Relaxed point defects in Na3ErV2O8 (P21/c)

Each is one defect in a periodic cell, named by the atoms that it adds and removes. Nearby atoms may have rearranged, and its site needn't be the most stable one. Unless it was free, the lattice is the bulk crystal's, which may come from another functional.

Er in place of one Na atom (Er9Na23O64V16, charge +2), loosely relaxed in r2SCAN:
112
Lattice="0.3869 9.7011 7.142 -0.3869 9.7011 -7.142 -10.543 0 7.1592" pbc="T T T"
O -0.706 8.345 -5.408
O -1.961 10.94 -3.859
O -3.866 8.418 -3.319
O -1.246 8.335 -2.211
Na -0.14 6.226 -2.068
Na -0.164 15.841 -2.076
V -2.921 7.919 -1.965
O -5.22 11.09 -1.864
O -3.185 6.213 -1.712
Na -2.74 11.052 -1.477
O -1.662 3.529 -1.439
O -1.669 13.186 -1.423
O -3.475 8.762 -0.635
O -4.575 13.265 -0.174
Er -2.742 4.861 -0.007
Er -2.75 14.52 -0.012
Na -5.329 9.804 0.073
O -6.37 6.14 0.216
O -0.924 6.148 0.239
O -0.86 15.726 0.218
O -1.855 1.009 0.544
O -7.329 10.697 0.523
O -1.904 10.665 0.709
O -3.798 15.849 1.441
O -3.768 6.15 1.463
Na -8.024 8.211 1.542
Na -2.691 8.325 1.502
V -5.44 6.612 1.595
V 0 6.648 1.607
V -5.475 16.299 1.597
V -0.004 16.283 1.591
Na -2.819 17.967 1.62
O -2.286 3.48 1.744
O -7.901 13.101 1.726
O -2.296 13.201 1.727
O -5.613 8.334 1.85
O -9.771 10.788 1.796
V -8.067 11.375 1.844
V -2.497 1.776 1.948
O -0.247 8.364 1.883
V -2.536 11.5 2.009
O -4.143 1.309 2.144
Na -5.282 3.47 2.119
Na -5.326 13.167 2.1
O -4.214 11.051 2.172
O -6.081 5.825 2.921
O -0.595 5.835 2.94
O -6.113 15.45 2.89
O -0.623 15.529 2.937
O -7.232 10.816 3.244
O -1.626 11.051 3.417
Na -2.557 4.938 3.529
Er 0.145 9.75 3.549
Na -2.584 14.592 3.54
Na -7.952 4.799 3.621
Er -10.687 9.648 3.603
Er -5.27 9.698 3.577
Na -7.99 14.471 3.615
O -8.917 8.348 3.74
O -3.303 8.581 3.909
O -9.917 3.866 4.218
O -9.943 13.565 4.214
O -4.459 13.573 4.235
O -4.426 3.95 4.263
O -6.327 8.347 4.983
Na -5.258 15.925 5.035
O -6.397 18.091 5.011
Na -5.219 6.23 5.056
V -8.005 7.897 5.147
V -8.043 17.624 5.207
V -2.473 8.022 5.31
O -10.293 11.034 5.27
O -4.927 11.064 5.304
O -8.245 6.196 5.429
O -2.642 6.298 5.429
O -0.766 8.608 5.362
O -8.253 15.92 5.41
Na -7.724 1.433 5.536
V -10.539 12.75 5.547
V -10.536 3.113 5.564
V -5.064 3.1 5.555
Na -7.849 11.076 5.645
Na -2.52 11.188 5.617
V -5.102 12.785 5.559
O -6.742 3.55 5.71
O -6.773 13.249 5.69
O -8.636 8.733 6.447
O -3.214 8.703 6.628
O -8.685 18.387 6.612
O -9.681 3.672 6.937
O -9.617 13.25 6.917
O -4.171 13.256 6.939
Na -5.218 9.593 7.078
Er 0.385 9.694 7.135
Er -7.79 4.876 7.166
Na -10.536 9.706 7.16
Er -7.799 14.536 7.16
O -5.966 6.131 7.328
O -7.068 10.639 7.783
O -8.87 6.212 8.577
Na -7.799 8.345 8.633
O -8.878 15.868 8.594
O -7.357 13.185 8.867
O -5.32 8.31 9.015
V -7.621 11.479 9.116
Na -10.379 3.561 9.232
Na -10.399 13.172 9.222
O -9.298 11.062 9.362
O -6.676 10.979 10.469
Er -4.884 9.698 10.719
O -8.58 8.461 11.014
O -9.833 11.051 12.563

Er in place of one Na atom (Er9Na23O64V16, charge +1, atomic moments summing to 0.9 μB), loosely relaxed in r2SCAN:
112
Lattice="0.3869 9.7011 7.142 -0.3869 9.7011 -7.142 -10.543 0 7.1592" pbc="T T T"
O -0.706 8.342 -5.407
O -1.962 10.935 -3.845
O -3.862 8.415 -3.321
O -1.244 8.333 -2.207
Na -0.14 6.221 -2.071
Na -0.162 15.853 -2.077
V -2.921 7.917 -1.964
O -5.215 11.093 -1.862
O -3.189 6.212 -1.708
Na -2.74 11.049 -1.488
O -1.668 3.534 -1.446
O -1.67 13.179 -1.418
O -3.478 8.763 -0.634
O -4.578 13.271 -0.174
Er -2.732 4.849 0.001
Er -2.749 14.532 -0.019
Na -5.335 9.802 0.069
O -6.367 6.133 0.218
O -0.923 6.152 0.235
O -0.86 15.721 0.213
O -1.846 1.01 0.543
O -7.325 10.696 0.522
O -1.901 10.668 0.701
O -3.795 15.852 1.446
O -3.766 6.154 1.464
Na -8.038 8.216 1.533
Na -2.693 8.328 1.505
V -5.439 6.611 1.598
V 0.001 6.65 1.606
V -5.475 16.298 1.597
V -0.006 16.279 1.592
Na -2.817 17.982 1.614
O -2.281 3.495 1.739
O -7.898 13.112 1.729
O -2.297 13.202 1.725
O -5.62 8.333 1.847
O -9.774 10.786 1.795
V -8.063 11.377 1.849
O -0.25 8.366 1.882
V -2.503 1.78 1.95
V -2.533 11.499 2.007
O -4.156 1.298 2.147
Na -5.274 3.46 2.116
Na -5.33 13.162 2.098
O -4.213 11.047 2.165
O -6.079 5.824 2.926
O -0.593 5.833 2.938
O -6.112 15.447 2.891
O -0.626 15.527 2.943
O -7.223 10.822 3.256
O -1.621 11.047 3.412
Na -2.562 4.945 3.52
Na -2.584 14.592 3.542
Na -7.953 4.799 3.62
Er -10.703 9.659 3.588
Er -5.27 9.698 3.575
Er 0.162 9.74 3.565
Na -7.983 14.461 3.628
O -8.919 8.352 3.743
O -3.315 8.575 3.893
O -9.913 3.868 4.212
O -9.945 13.565 4.216
O -4.461 13.573 4.232
O -4.427 3.951 4.261
O -6.327 8.35 4.987
Na -5.268 15.935 5.038
O -6.381 18.104 5.013
Na -5.213 6.235 5.058
V -8.007 7.898 5.147
V -8.035 17.621 5.205
V -2.478 8.021 5.303
O -10.288 11.032 5.271
O -4.923 11.063 5.305
O -8.243 6.195 5.43
O -2.643 6.286 5.425
O -0.766 8.613 5.36
O -8.259 15.905 5.415
Na -7.726 1.419 5.541
V -10.54 12.747 5.548
V -10.535 3.117 5.563
V -5.067 3.102 5.555
Na -7.846 11.071 5.642
Na -2.507 11.18 5.623
V -5.102 12.785 5.559
O -6.747 3.547 5.705
O -6.775 13.244 5.691
O -8.637 8.729 6.454
O -3.217 8.703 6.63
O -8.693 18.389 6.613
O -9.682 3.676 6.942
O -9.618 13.245 6.919
O -4.173 13.261 6.938
Na -5.212 9.593 7.082
Er 0.387 9.697 7.137
Er -7.793 4.864 7.172
Na -10.535 9.707 7.16
Er -7.809 14.549 7.154
O -5.966 6.127 7.327
O -7.066 10.639 7.784
O -8.869 6.217 8.572
Na -7.802 8.349 8.643
O -8.873 15.862 8.602
O -7.353 13.187 8.864
O -5.327 8.306 9.015
V -7.621 11.482 9.116
Na -10.38 3.548 9.232
Na -10.399 13.178 9.226
O -9.298 11.064 9.358
O -6.68 10.984 10.472
Er -4.884 9.699 10.719
O -8.578 8.465 11.001
O -9.833 11.055 12.559

Er in place of one V atom (Er9Na24O64V15, charge -2), loosely relaxed in r2SCAN:
112
Lattice="0.3869 9.7011 7.142 -0.3869 9.7011 -7.142 -10.543 0 7.1592" pbc="T T T"
O -0.647 8.325 -5.333
O -2.02 10.986 -3.819
Er -0.212 9.684 -3.579
O -3.855 8.465 -3.37
O -1.312 8.301 -2.278
Na -0.143 6.203 -2.177
Na -0.256 15.837 -2.146
V -2.976 7.906 -1.988
O -5.187 11.027 -1.863
O -3.393 6.223 -1.793
Na -2.731 11.071 -1.538
O -1.656 3.442 -1.36
O -1.608 13.239 -1.415
O -3.517 8.775 -0.659
O -4.538 13.224 -0.23
Er -2.682 4.928 -0.069
O -1.06 6.152 -0.129
Er -2.748 14.551 -0.051
Na -5.353 9.826 0.116
O -6.423 6.086 0.249
O -0.902 15.807 0.151
O -1.967 10.815 0.616
O -7.405 10.582 0.7
O -3.829 6.18 1.428
Na -8.164 8.302 1.476
Na -2.644 8.329 1.467
O -3.68 15.934 1.452
V -0.024 16.311 1.548
Na -2.702 18.08 1.495
V -5.493 6.614 1.609
V -5.385 16.297 1.559
O -2.436 3.446 1.677
O -7.655 13.119 1.745
O -2.403 13.262 1.749
V -2.581 1.753 1.943
O -5.723 8.331 1.856
O -0.438 8.654 1.939
Na -5.216 3.506 2.04
V -7.992 11.442 2.018
V -2.59 11.543 1.979
O -4.257 1.277 2.112
O -4.259 11.033 2.139
Na -5.325 13.174 2.107
O -9.678 11.063 2.213
Na 0.063 13.203 2.247
Na 0.073 3.48 2.299
O -5.975 15.445 2.872
O -0.656 15.48 2.858
O -0.558 5.527 3.01
O -6.078 5.813 2.958
O -7.11 10.917 3.41
O -1.661 11.089 3.358
Na -8.141 14.776 3.356
Na -2.756 14.782 3.402
Na -2.572 4.952 3.458
Er -5.272 9.689 3.595
Er 0.142 9.736 3.573
Er -5.296 19.369 3.573
Na -7.875 4.684 3.712
O -8.936 8.396 3.793
O -3.435 8.46 3.799
O -4.415 3.869 4.197
O -4.479 13.556 4.221
O -9.91 3.954 4.324
O -9.703 13.487 4.425
Na -5.216 6.264 5.035
O -6.364 8.402 5.038
O -6.376 18.035 4.969
O -0.892 8.455 5.118
Na -5.356 15.86 5.082
V -8.029 7.911 5.189
V -2.554 7.954 5.198
V -8.053 17.607 5.163
O -4.824 11.029 5.318
O -8.16 6.197 5.418
O -2.799 6.236 5.407
O -10.342 10.999 5.358
O -8.238 15.89 5.41
V -5.044 3.043 5.511
Na -2.388 11.126 5.643
V -5.087 12.747 5.556
Na -7.854 1.332 5.71
V -10.502 3.121 5.665
O -6.717 3.453 5.66
Na -7.84 11.038 5.669
V -10.491 12.718 5.668
O -6.764 13.157 5.771
O -8.696 8.685 6.517
O -3.231 8.716 6.521
O -8.649 18.412 6.505
O -4.198 13.259 6.919
Na 0.295 9.611 7.042
O -9.605 3.643 7.052
O -9.647 13.157 7.118
Er -7.855 14.498 7.138
Er -7.715 4.86 7.201
Na -5.052 9.791 7.224
O -5.735 6.005 7.266
Na -10.51 9.845 7.307
O -7.065 10.621 7.835
O -1.575 10.625 7.767
O -8.895 15.881 8.544
O -8.356 6.2 8.593
Na -7.669 8.357 8.624
Er -10.419 6.671 8.671
O -7.279 13.193 8.891
O -5.312 8.303 8.958
V -7.61 11.499 9.164
O -9.283 11.159 9.403
O -6.718 10.958 10.542
O -8.577 8.413 10.933
O -9.84 11.126 12.537

Er in place of one V atom (Er9Na24O64V15, charge -1, atomic moments summing to 0.8 μB), loosely relaxed in r2SCAN:
112
Lattice="0.3869 9.7011 7.142 -0.3869 9.7011 -7.142 -10.543 0 7.1592" pbc="T T T"
O -0.651 8.337 -5.319
O -2.034 10.975 -3.806
Er -0.202 9.683 -3.574
O -3.855 8.466 -3.377
O -1.304 8.328 -2.229
Na -0.155 6.2 -2.105
V -2.973 7.927 -1.992
Na -0.158 15.989 -1.954
O -5.213 11.02 -1.85
O -3.326 6.232 -1.78
Na -2.764 11.042 -1.517
O -1.645 3.43 -1.356
O -1.677 13.185 -1.401
O -3.542 8.779 -0.666
O -4.571 13.224 -0.211
Er -2.71 4.895 -0.078
O -0.992 6.018 0.018
Er -2.781 14.552 -0.027
O -6.367 6.119 0.223
Na -5.324 9.862 0.162
O -0.938 15.806 0.208
O -1.961 0.934 0.638
O -1.972 10.793 0.63
O -7.396 10.56 0.692
Na -8.149 8.307 1.447
Na -2.658 8.387 1.442
O -3.781 6.178 1.458
O -3.683 15.932 1.465
Na -2.695 18.075 1.5
V -5.453 6.619 1.608
V -5.387 16.301 1.566
V -0.023 16.322 1.58
O -2.384 3.458 1.698
O -7.655 13.102 1.738
O -2.394 13.258 1.748
O -5.69 8.329 1.872
O -0.45 8.617 1.936
V -2.581 1.756 1.957
V -7.989 11.421 2.004
V -2.592 11.54 1.985
O -4.262 1.3 2.116
Na 0.068 3.375 2.056
Na -5.25 3.501 2.061
Na -5.317 13.176 2.131
O -9.678 11.036 2.182
O -4.261 11.033 2.151
Na 0.075 13.236 2.211
O -6.072 5.8 2.931
O -5.978 15.446 2.876
O -0.628 15.498 2.903
O -0.478 5.445 3.219
O -7.12 10.907 3.405
O -1.667 11.076 3.364
Na -8.086 14.703 3.395
Na -2.728 14.784 3.406
Na -2.575 4.837 3.543
Er -5.277 9.689 3.614
Er 0.139 9.748 3.563
Na -7.869 4.679 3.721
O -8.945 8.389 3.807
O -3.433 8.457 3.808
O -4.439 3.851 4.206
O -9.977 13.648 4.188
O -4.446 13.57 4.244
O -9.916 3.944 4.303
O -6.394 18.021 4.918
Na -5.23 6.274 5.029
O -6.381 8.408 5.052
O -0.887 8.439 5.102
Na -5.312 15.893 5.062
V -8.062 17.593 5.127
V -8.041 7.906 5.203
V -2.556 7.953 5.204
O -4.839 11.045 5.325
O -10.285 11.092 5.295
O -8.158 6.188 5.429
O -2.785 6.228 5.395
O -8.246 15.88 5.405
V -5.066 3.034 5.526
V -10.55 12.8 5.541
V -10.494 3.102 5.638
O -6.74 3.446 5.65
Na -2.392 11.122 5.642
V -5.091 12.763 5.56
Na -7.854 1.312 5.718
Na -7.824 11.047 5.653
O -6.772 13.192 5.726
O -8.724 8.661 6.539
O -3.225 8.714 6.529
O -8.661 18.405 6.463
O -9.648 13.3 6.921
O -4.226 13.257 6.95
O -9.572 3.599 7.021
Na 0.299 9.619 7.048
Er -7.698 4.837 7.188
Er -7.797 14.537 7.155
O -5.742 6.011 7.274
Na -5.026 9.827 7.253
Na -10.455 9.934 7.349
O -7.069 10.631 7.808
O -8.897 15.895 8.529
O -8.372 6.172 8.618
Na -7.635 8.346 8.61
Er -10.365 6.682 8.728
O -7.321 13.184 8.885
O -5.309 8.307 8.961
V -7.637 11.484 9.138
O -9.325 11.144 9.318
O -6.765 10.924 10.519
Er -4.913 9.677 10.714
O -8.625 8.352 10.899
O -9.841 11.106 12.506

V in place of one O atom (Er8Na24O63V17, charge +1, atomic moments summing to 1.6 μB), loosely relaxed in r2SCAN:
112
Lattice="0.3869 9.7011 7.142 -0.3869 9.7011 -7.142 -10.543 0 7.1592" pbc="T T T"
O -0.537 8.394 -5.265
Er -5.6 9.685 -3.587
O -2.05 11.081 -3.624
O -3.79 8.359 -3.536
Er -0.221 9.757 -3.494
O -1.301 8.371 -2.157
V -2.98 7.938 -2.074
O -5.351 11.042 -1.808
O -3.235 6.255 -1.684
O -1.675 3.488 -1.395
Na -2.871 11.078 -1.341
O -1.684 13.124 -1.231
O -3.729 8.884 -0.904
Na -5.843 9.429 -0.242
O -4.549 13.238 -0.182
O -0.753 5.973 -0.126
Er -2.685 4.888 0.033
Er -2.748 14.559 0.124
O -6.186 6.116 0.228
O -0.982 15.982 0.17
Na -10.603 10.024 0.26
O -7.5 10.654 0.632
O -1.891 10.749 0.724
O -1.76 0.998 0.797
V 0.039 6.718 1.179
Na -3.236 8.929 1.194
O -3.842 15.938 1.406
Na -2.603 18.046 1.414
O -3.56 6.448 1.473
V 0.003 16.392 1.541
V -5.341 6.67 1.619
Na -8.2 8.333 1.611
V -5.514 16.336 1.61
O -2.257 3.533 1.792
O -0.572 8.292 1.76
O -5.711 8.359 1.822
O -7.747 13.176 1.775
O -2.272 13.233 1.861
V -7.993 11.465 2.008
O -4.166 1.342 2.138
V -2.489 1.813 2.055
Na -5.29 3.423 2.095
V -2.5 11.523 2.084
O -4.156 11.018 2.235
O -9.679 11.081 2.248
Na -5.312 13.181 2.172
V -2.012 7.164 2.8
O -0.612 15.527 2.836
O -5.953 5.798 2.905
O -6.122 15.501 2.928
O -7.048 10.908 3.338
O -1.627 10.965 3.459
Na -8.167 14.656 3.496
Er 0.138 9.623 3.568
Na -7.822 4.664 3.727
O -3.49 8.241 3.684
Er -5.21 9.654 3.664
Na -2.366 14.439 3.778
O -8.949 8.461 3.923
Na -2.269 4.254 3.98
O -9.913 3.847 4.236
O -4.448 3.785 4.227
O -10.227 13.788 4.202
O -4.416 13.613 4.273
O -0.983 7.95 4.444
Na -10.576 6.279 4.862
Na -5.234 15.858 5.01
O -6.316 18.046 4.957
Na -5.279 6.154 5.103
O -6.354 8.392 5.096
V -7.99 17.613 5.146
Na -10.559 15.978 5.2
V -2.631 7.775 5.314
V -8.02 7.914 5.275
O -4.799 11.08 5.332
O -10.183 11.166 5.324
O -2.909 6.026 5.447
O -8.212 6.185 5.424
O -8.171 15.902 5.434
V -10.552 3.021 5.547
Na -7.837 1.427 5.594
V -5.093 3.053 5.583
Na -7.766 11.105 5.615
V -5.014 12.792 5.599
V -10.554 12.854 5.577
O -6.762 3.561 5.704
Na -2.335 11.048 5.782
O -6.691 13.217 5.777
O -3.021 8.924 6.495
O -8.593 18.419 6.482
O -8.68 8.605 6.656
O -9.585 3.418 6.923
O -9.602 13.435 6.886
O -4.112 13.305 6.989
Er -7.829 4.814 7.172
Na -5.015 9.737 7.196
Er -7.705 14.583 7.192
Na -10.446 9.891 7.268
O -6.059 6.133 7.383
O -7.005 10.668 7.755
O -8.872 15.937 8.501
O -8.98 5.994 8.73
Na -7.692 8.304 8.702
O -7.422 13.158 8.906
O -5.376 8.348 8.997
Na -10.302 3.519 9.149
V -7.639 11.426 9.099
O -9.313 10.933 9.248
Na -10.283 13.245 9.217
O -6.721 10.9 10.462
O -8.557 8.361 10.913
O -9.975 10.995 12.437

V in place of one O atom (Er8Na24O63V17, charge +3, atomic moments summing to 3.5 μB), loosely relaxed in r2SCAN:
112
Lattice="0.3869 9.7011 7.142 -0.3869 9.7011 -7.142 -10.543 0 7.1592" pbc="T T T"
O -0.474 8.382 -5.244
O -3.677 8.309 -3.658
Er -5.48 9.65 -3.574
O -2.079 11.113 -3.631
Er -0.287 9.789 -3.489
Na -0.15 6.187 -2.306
V -2.987 7.957 -2.124
O -1.326 8.433 -2.094
O -5.409 11.057 -1.832
O -3.219 6.273 -1.716
O -1.598 3.499 -1.343
Na -2.862 11.098 -1.332
O -1.681 13.13 -1.236
O -3.887 8.926 -1.079
Na -6.012 9.371 -0.306
O -4.518 13.214 -0.179
Er -2.694 4.882 -0.042
O -0.784 6.073 0.002
Er -2.705 14.5 0.175
O -0.975 16.004 0.151
O -6.156 6.116 0.258
Na -10.55 10.042 0.274
O -7.537 10.701 0.6
O -1.755 0.996 0.786
O -1.961 10.676 0.778
Na -3.542 9.058 1.028
Na -2.56 18.034 1.31
O -3.506 6.544 1.419
O -3.796 15.819 1.511
V 0.013 16.381 1.535
V -5.314 6.692 1.628
V -5.459 16.312 1.635
Na -8.251 8.31 1.672
O -2.237 3.574 1.767
O -0.493 8.262 1.798
O -5.735 8.371 1.841
O -7.707 13.157 1.842
O -2.275 13.164 1.898
V -2.483 1.845 2.029
V -8.022 11.45 2.002
O -4.153 1.361 2.107
Na -5.267 3.435 2.102
Na -5.281 13.121 2.15
O -9.704 11.085 2.244
V -2.521 11.46 2.155
O -4.18 10.958 2.336
V -2.029 7.348 2.604
O -0.646 15.511 2.802
O -5.882 5.814 2.925
O -6.141 15.547 2.951
O -7.111 10.812 3.329
O -1.636 10.873 3.511
Na -2.658 14.76 3.491
Na -8.075 14.561 3.614
Na -7.803 4.664 3.709
O -3.579 8.107 3.699
Er -5.32 9.66 3.721
Na -2.255 4.298 3.971
O -4.398 3.8 4.229
O -9.045 8.45 4.151
O -4.41 13.591 4.245
O -10.252 13.828 4.177
O -9.877 3.88 4.259
O -1.023 7.871 4.404
O -6.306 18.028 4.892
Na -5.33 6.107 5.142
Na -5.272 15.85 5.051
V -2.625 7.719 5.158
Na -10.48 15.978 5.228
V -7.964 17.59 5.166
O -6.52 8.476 5.293
O -4.843 11.074 5.346
O -10.168 11.19 5.307
O -8.178 6.16 5.443
Na -7.773 1.43 5.5
V -8.132 7.871 5.459
Na -7.77 11.217 5.53
O -8.126 15.886 5.473
V -10.487 3.031 5.567
V -5.063 3.063 5.571
O -2.953 6.084 5.556
V -5.02 12.801 5.579
V -10.551 12.879 5.554
O -6.726 3.596 5.666
O -6.688 13.267 5.732
Na -2.322 11.094 5.792
O -3.008 8.835 6.344
O -8.516 18.397 6.521
O -9.516 3.446 6.933
O -9.593 13.448 6.862
O -9.018 8.223 6.981
O -4.115 13.314 6.965
Er -7.713 4.734 7.233
Na -5.026 9.778 7.225
Er -7.691 14.567 7.224
Na -10.412 10.062 7.348
O -5.987 6.111 7.394
O -7.164 10.586 7.65
V -10.122 6.982 7.964
O -8.863 15.897 8.538
O -8.951 5.976 8.713
Na -7.537 8.387 8.882
O -7.333 13.107 8.889
O -5.246 8.337 8.973
V -7.633 11.387 9.045
Na -10.296 3.571 9.103
O -9.326 10.98 9.294
Na -10.331 13.254 9.298
O -6.682 10.754 10.327
Er -10.336 9.663 10.738
O -8.591 8.321 10.969
O -9.898 11.001 12.439

V in place of one O atom (Er8Na24O63V17, charge +5, atomic moments summing to 1.8 μB), loosely relaxed in r2SCAN:
112
Lattice="0.3869 9.7011 7.142 -0.3869 9.7011 -7.142 -10.543 0 7.1592" pbc="T T T"
O -0.442 8.439 -5.213
O -2.039 10.982 -3.803
Er -5.579 9.719 -3.564
O -1.358 8.402 -2.324
V -3.003 7.888 -2.205
Na -0.177 6.426 -1.951
O -5.162 11.286 -1.951
O -3.061 6.216 -1.75
O -1.746 3.512 -1.392
Na -2.76 10.987 -1.399
O -1.75 13.194 -1.326
O -3.75 8.829 -1.028
O -8.948 8.721 -0.514
Na -5.692 9.466 -0.127
O -0.457 16.302 -0.134
Er -2.826 4.841 0.038
O -6.355 6.305 -0.009
O -4.724 13.338 0.08
Na -10.736 9.983 0.223
O -1.063 6.292 0.397
Er -1.809 14.64 0.389
O -7.341 10.767 0.608
O -1.917 10.527 0.678
Na -2.711 8.355 0.963
O -3.703 15.827 1.083
O -3.829 6.325 1.286
V -5.514 6.64 1.449
Na -2.389 18.018 1.519
O -9.065 6.291 1.551
V -5.335 16.414 1.605
O -2.216 3.461 1.703
Na -8.144 8.483 1.682
V -0.206 6.747 1.773
O -2.125 13.064 1.829
O -7.769 13.27 1.751
V -2.543 1.75 1.933
O -0.169 8.427 1.883
V -7.953 11.54 1.949
O -5.791 8.296 1.963
V -2.497 11.368 2.008
Na -5.461 3.41 2.099
O -9.622 11.063 2.143
O -4.224 1.435 2.19
O -4.187 11.032 2.167
Na -5.26 13.122 2.304
O -0.788 15.422 2.271
O -6.162 5.575 2.58
O -6.014 15.531 2.819
O -1.237 6.326 3.26
O -7.028 11.036 3.322
O -1.699 10.801 3.429
Na -8.186 5.066 3.458
O -3.553 17.854 3.489
Er -5.263 9.763 3.579
Er -10.681 9.826 3.684
Na -7.848 14.339 3.779
Na -2.271 14.293 3.785
Na -2.365 4.257 3.879
O -3.591 8.073 3.917
O -8.933 8.511 4.001
O -10.12 13.752 4.201
O -10.095 4.159 4.289
O -4.427 13.689 4.35
Na -5.596 6.554 4.457
V -2.201 7.308 4.462
O -4.616 4.483 4.816
Na -10.299 15.993 4.872
O -1.117 8.443 5.032
Na -5.186 15.968 4.974
O -6.346 18.204 4.983
O -6.369 8.599 5.161
O -4.753 11.107 5.321
V -7.971 17.648 5.271
V -8.002 7.997 5.351
O -10.192 11.217 5.397
O -8.109 15.917 5.426
O -8.046 6.246 5.452
Na -7.871 1.298 5.606
V -10.593 3.227 5.588
Na -7.777 11.082 5.575
Na -2.347 11.079 5.626
V -5.077 12.81 5.616
V -10.592 12.903 5.575
V -5.242 3.131 5.742
O -2.647 6.098 5.688
O -6.778 13.211 5.737
O -6.901 3.398 5.916
V -4.192 5.353 6.572
O -8.692 8.597 6.74
O -9.743 3.802 6.981
O -9.893 13.656 6.979
Na -5.224 9.785 7.11
O -4.265 13.314 7.054
Er -7.931 4.93 7.246
O -5.759 6.137 7.205
Er -7.716 14.628 7.193
Na -10.304 10.025 7.396
O -7.12 10.7 7.741
O -1.66 10.507 7.763
V -10.315 16.519 8.582
O -9.17 6.077 8.848
Na -7.884 8.384 8.875
O -5.314 8.378 8.902
O -7.563 13.173 8.899
V -7.656 11.456 9.123
Na -10.313 3.422 9.189
Na -10.172 13.171 9.333
O -9.33 10.996 9.36
O -6.665 10.933 10.441
Er -10.323 9.807 10.874
O -8.644 8.379 11.105
O -9.86 11.222 12.49

V in place of one O atom (Er8Na24O63V17, charge +7), loosely relaxed in r2SCAN:
112
Lattice="0.3869 9.7011 7.142 -0.3869 9.7011 -7.142 -10.543 0 7.1592" pbc="T T T"
O -0.495 8.366 -5.364
O -2.039 10.717 -3.948
Er -5.663 9.91 -3.298
O -1.514 8.201 -2.598
V -3.123 7.743 -2.326
Na -0.152 6.409 -1.959
O -3.189 6.164 -1.711
Na -2.59 10.869 -1.581
O -5.045 11.306 -1.649
O -1.732 13.137 -1.598
O -1.726 3.517 -1.361
O -3.818 8.819 -1.255
O -0.631 16.136 -0.263
O -4.19 13.873 -0.128
Er -2.87 4.744 0.097
O -6.412 6.114 0.12
Na -5.414 9.789 0.122
Er -1.633 14.256 0.311
O -1.13 6.264 0.427
O -1.982 10.487 0.576
O -7.359 10.724 0.664
Na -2.796 8.259 0.934
O -3.495 16.17 1.18
O -3.882 6.178 1.381
Na -8.114 8.412 1.427
V -5.558 6.598 1.528
Na -2.303 18.159 1.566
O -2.168 3.39 1.724
V -0.238 6.746 1.775
O -5.767 8.303 1.846
O -0.164 8.422 1.83
O -7.692 13.216 1.849
V -2.59 1.697 1.922
O -2.227 12.975 1.869
V -2.546 11.261 1.955
V -7.977 11.483 2.008
O -9.662 11.018 2.124
O -4.257 10.981 2.075
Na -5.47 3.537 2.247
Na -5.215 13.091 2.244
O -0.765 15.284 2.181
V -5.106 16.857 2.183
O -4.258 1.448 2.324
O -6.257 5.691 2.747
O -6.013 15.769 2.987
O -1.237 6.382 3.33
O -1.665 10.725 3.325
Na -8.354 5.308 3.397
O -3.34 8.369 3.435
O -7.127 10.895 3.385
O -3.878 17.598 3.35
Er -5.315 9.688 3.547
Er -10.608 9.658 3.573
Na -2.397 4.365 3.736
Na -2.249 14.186 3.809
Na -7.753 14.31 3.823
O -9.023 8.188 3.932
O -9.944 13.65 4.171
O -10.083 4.208 4.349
V -2.254 7.501 4.32
O -4.468 13.678 4.327
O -4.541 4.113 4.355
Na -5.75 6.184 4.744
Na -10.28 15.902 4.797
O -6.362 8.391 4.976
O -1.209 8.558 5.047
O -6.381 18.21 5.047
Na -5.322 15.932 5.195
V -8.022 17.651 5.22
V -8.001 7.939 5.305
O -10.289 11.073 5.295
O -4.797 11.057 5.276
V -10.576 12.769 5.443
O -8.105 15.918 5.441
O -3.306 6.54 5.512
Na -2.338 11.068 5.493
V -10.575 3.229 5.613
V -5.096 12.757 5.583
V -4.92 3.276 5.727
O -8.051 6.225 5.665
Na -7.671 10.944 5.713
O -6.798 13.145 5.724
Na -7.858 1.447 5.755
O -6.502 3.676 6.142
O -8.728 18.464 6.495
O -8.605 8.818 6.592
O -9.652 3.681 7.015
V -4 5.909 6.985
O -4.264 13.165 7.047
O -10.059 13.454 6.989
Er -7.783 14.532 7.152
Na -10.449 0.311 7.31
Er -7.944 4.881 7.389
O -5.542 6.388 7.439
Na -10.305 10.075 7.414
Na -4.819 10.304 7.483
O -1.9 10.498 7.665
O -6.937 10.805 7.904
V -10.415 16.437 8.426
O -8.769 15.976 8.504
Na -7.892 8.459 8.748
O -9.226 6.039 8.872
O -7.637 13.238 8.976
O -5.541 8.59 9.084
Na -10.329 3.367 9.197
V -7.598 11.528 9.242
O -9.248 10.96 9.373
Na -10.123 13.112 9.434
O -6.641 11.127 10.652
Er -10.258 9.778 10.86
O -8.634 8.299 10.983
O -9.881 11.242 12.44
